Relaxed structures: InGa3C3

In InGa3C3, every Ga atom was replaced by Al or Tl. Each began in the structure of InGa3C3, and the atoms and the lattice relaxed within its symmetry.

InGa3C3 (P-6m2), relaxed in PBEsol (VASP) (doubtful):
{"group": "P-6m2", "cell": {"a": 3.397, "c": 9.756}, "sites": [["C", "1c", "1/3", "2/3", 0], ["C", "2i", "2/3", "1/3", 0.2829], ["Ga", "1a", 0, 0, 0], ["Ga", "2h", "1/3", "2/3", 0.2308], ["In", "1f", "2/3", "1/3", 0.5]]}

InAl3C3 (P-6m2), held on the lattice of InGa3C3, relaxed in PBEsol (VASP):
{"group": "P-6m2", "cell": {"a": 3.397, "c": 9.758}, "sites": [["Al", "1a", 0, 0, 0], ["Al", "2h", "1/3", "2/3", 0.2267], ["C", "1c", "1/3", "2/3", 0], ["C", "2i", "2/3", "1/3", 0.2814], ["In", "1f", "2/3", "1/3", 0.5]]}
